Relaxed structures: Pmmn CuTe(001) on P21/c HfO2(111)

4 cells of CuTe(001) on 1 of HfO2(111), with [2-10] along [1-10]; the film is strained by −0.6% and −3.9% in the plane and +2.3% along its normal. The learned potential PET-MAD placed the film on the substrate, for up to three pairs of terminations. DFT then relaxed up to 6 Å on each side of the interface, with the rest of the substrate held and the rest of the film rigid, and the same atoms of each slab alone.

The interface (16 Cu, 28 Hf, 56 O and 16 Te atoms), relaxed in r2SCAN+rVV10:
116
Lattice="7.2577 0 0 -3.0792 6.7073 0 0 0 46.08" pbc="T T F"
O 6.05 1.411 6.84
O 3.15 2.099 7.1
O -2.011 6.27 7.152
O 1.466 5.434 7.355
Hf 2.819 0.131 7.849
Hf 3.311 6.417 7.781
Hf 5.031 2.633 8.031
Hf 1.735 3.395 8.112
O 3.644 4.27 8.437
O -0.323 3.401 8.485
O 4.726 0.867 8.964
O 1.789 1.541 9.091
O -0.544 5.865 9.62
O 3.813 6.518 9.817
O 1.659 4.09 10.041
O 5.049 3.1 10.237
Hf -0.353 4.079 10.556
Hf 3.553 4.56 10.677
Hf 1.497 0.549 10.833
Hf 5.364 1.019 10.95
O -0.002 1.998 11.275
O 3.383 0.969 11.468
O -1.891 5.281 11.678
O 2.544 5.975 11.933
O 3.06 3.529 12.388
O 0.246 4.245 12.647
O 5.3 1.898 12.877
O 1.431 0.823 13.056
Hf 3.329 1.791 13.418
Hf -0.057 2.284 13.503
Hf 2.095 4.954 13.651
Hf -1.291 5.447 13.735
O 0.607 6.415 14.097
O 3.996 5.34 14.277
O 1.792 2.993 14.506
O -1.022 3.709 14.765
O -0.514 1.234 15.199
O 3.93 1.95 15.458
O -1.353 6.31 15.687
O 2.035 5.235 15.867
Hf 3.934 6.203 16.229
Hf 0.547 6.696 16.313
Hf 5.778 2.659 16.462
Hf 2.392 3.152 16.546
O 4.29 4.12 16.908
O 0.421 3.045 17.088
O 5.475 0.698 17.317
O 2.662 1.414 17.576
O 0.09 5.646 18.009
O -2.724 6.363 18.269
O 2.33 4.016 18.498
O 5.719 2.941 18.678
Hf 0.359 3.908 19.039
Hf 4.231 4.401 19.124
Hf 2.204 0.365 19.272
Hf 6.075 0.858 19.357
O 0.716 1.826 19.719
O 4.105 0.751 19.898
O -1.178 5.11 20.128
O 3.266 5.827 20.387
O 3.774 3.378 20.835
O 0.962 4.082 21.091
O 6.016 1.699 21.302
O 2.147 0.649 21.496
Hf 4.039 1.633 21.824
Hf 0.646 2.102 21.936
Hf 2.774 4.796 22.093
Hf -0.578 5.283 22.207
O 1.286 6.258 22.541
O 4.673 5.258 22.72
O 2.51 2.83 22.951
O -0.376 3.506 23.153
O 0.327 1.098 23.656
O 4.668 1.784 23.81
O 2.683 5.07 24.329
O -0.614 5.992 24.277
Hf 4.377 0.002 24.74
Hf -2.661 5.961 24.651
Hf -0.683 2.522 24.91
Hf 3.031 2.953 24.98
O 4.905 3.933 25.352
O 6.249 0.524 25.646
O 1.081 3.055 25.59
O 3.39 1.264 25.94
Te 1.185 0.566 28.266
Te 5.85 2.249 28.323
Te 3.259 3.92 28.306
Te 0.669 5.581 28.268
Cu 4.795 0.549 29.933
Cu 2.224 2.235 29.945
Cu 4.304 5.611 29.941
Cu -0.36 3.919 29.962
Cu -0.106 1.391 30.546
Cu 1.968 4.754 30.54
Cu -0.634 6.442 30.527
Cu 4.559 3.085 30.565
Te 3.51 1.393 32.198
Te 0.926 3.079 32.209
Te -1.653 4.765 32.213
Te 3.009 6.428 32.203
Te 1.175 0.565 35.492
Te 5.848 2.241 35.492
Te 3.264 3.918 35.492
Te 0.68 5.595 35.492
Cu 4.804 0.566 37.152
Cu 2.22 2.243 37.152
Cu -0.364 3.92 37.152
Cu 4.31 5.597 37.152
Cu -0.119 1.398 37.751
Cu 4.554 3.075 37.751
Cu 1.97 4.752 37.751
Cu -0.614 6.429 37.751
Te 3.51 1.396 39.418
Te 0.926 3.073 39.418
Te -1.659 4.75 39.418
Te 3.015 6.427 39.418

The slab of P21/c HfO2(111) alone (28 Hf and 56 O atoms), relaxed in r2SCAN+rVV10:
84
Lattice="7.2577 0 0 -3.0792 6.7073 0 0 0 33.6" pbc="T T F"
O 6.05 1.411 7.253
O 3.15 2.099 7.512
O -2.011 6.27 7.564
O 1.466 5.434 7.768
Hf 3.311 6.417 8.194
Hf 2.819 0.131 8.262
Hf 5.031 2.633 8.443
Hf 1.735 3.395 8.525
O 3.644 4.27 8.85
O -0.323 3.401 8.898
O 4.726 0.867 9.377
O 1.789 1.541 9.503
O -0.544 5.865 10.032
O 3.813 6.518 10.23
O 1.659 4.09 10.454
O 5.049 3.1 10.65
Hf -0.353 4.079 10.969
Hf 3.553 4.56 11.089
Hf 1.497 0.549 11.246
Hf 5.364 1.019 11.363
O -0.002 1.998 11.687
O 3.383 0.969 11.88
O -1.891 5.281 12.091
O 2.544 5.975 12.346
O 3.06 3.529 12.801
O 0.246 4.245 13.06
O 5.3 1.898 13.289
O 1.431 0.823 13.469
Hf 3.329 1.791 13.831
Hf -0.057 2.284 13.915
Hf 2.095 4.954 14.064
Hf -1.291 5.447 14.148
O 0.607 6.415 14.51
O 3.996 5.34 14.69
O 1.792 2.993 14.919
O -1.022 3.709 15.178
O -0.514 1.234 15.611
O 3.93 1.95 15.871
O -1.353 6.31 16.1
O 2.035 5.235 16.28
Hf 3.934 6.203 16.642
Hf 0.547 6.696 16.726
Hf 5.778 2.659 16.874
Hf 2.392 3.152 16.959
O 4.29 4.12 17.321
O 0.421 3.045 17.5
O 5.475 0.698 17.73
O 2.662 1.414 17.989
O 0.09 5.646 18.422
O -2.724 6.363 18.681
O 2.33 4.016 18.91
O 5.719 2.941 19.09
Hf 0.359 3.908 19.452
Hf 4.231 4.401 19.537
Hf 2.204 0.365 19.685
Hf 6.075 0.858 19.769
O 0.716 1.826 20.131
O 4.105 0.751 20.311
O -1.178 5.11 20.54
O 3.266 5.827 20.799
O 3.775 3.379 21.248
O 0.961 4.08 21.506
O 6.017 1.694 21.716
O 2.146 0.649 21.909
Hf 4.039 1.634 22.236
Hf 0.646 2.101 22.349
Hf 2.773 4.798 22.509
Hf -0.578 5.281 22.626
O 1.284 6.261 22.95
O 4.672 5.258 23.137
O 2.511 2.831 23.367
O -0.383 3.498 23.565
O 0.339 1.101 24.079
O 4.674 1.789 24.222
O 2.687 5.08 24.739
O -0.613 5.972 24.687
Hf -2.663 5.957 25.069
Hf 4.381 0.016 25.153
Hf -0.669 2.52 25.33
Hf 3.026 2.939 25.398
O 4.872 3.924 25.82
O 1.082 3.087 26.011
O 6.26 0.547 26.08
O 3.362 1.241 26.338

The strained slab of Pmmn CuTe(001) alone (16 Cu and 16 Te atoms), relaxed in r2SCAN+rVV10:
32
Lattice="7.2577 0 0 -3.0792 6.7073 0 0 0 24" pbc="T T F"
Te 1.173 0.562 6.462
Te 5.847 2.239 6.464
Te 3.262 3.916 6.462
Te 0.679 5.593 6.464
Cu 4.801 0.564 8.131
Cu 2.219 2.238 8.128
Cu -0.368 3.917 8.13
Cu 4.309 5.592 8.129
Cu -0.118 1.401 8.715
Cu 4.551 3.08 8.718
Cu 1.971 4.754 8.714
Cu -0.617 6.434 8.717
Te 3.509 1.401 10.378
Te 0.926 3.079 10.375
Te -1.659 4.755 10.377
Te 3.016 6.433 10.375
Te 1.176 0.568 13.551
Te 5.849 2.245 13.551
Te 3.265 3.922 13.551
Te 0.681 5.599 13.551
Cu 4.806 0.57 15.211
Cu 2.221 2.247 15.211
Cu -0.363 3.923 15.211
Cu 4.311 5.6 15.211
Cu -0.118 1.402 15.81
Cu 4.556 3.079 15.81
Cu 1.971 4.755 15.81
Cu -0.613 6.432 15.81
Te 3.511 1.4 17.477
Te 0.927 3.076 17.477
Te -1.657 4.753 17.477
Te 3.016 6.43 17.477
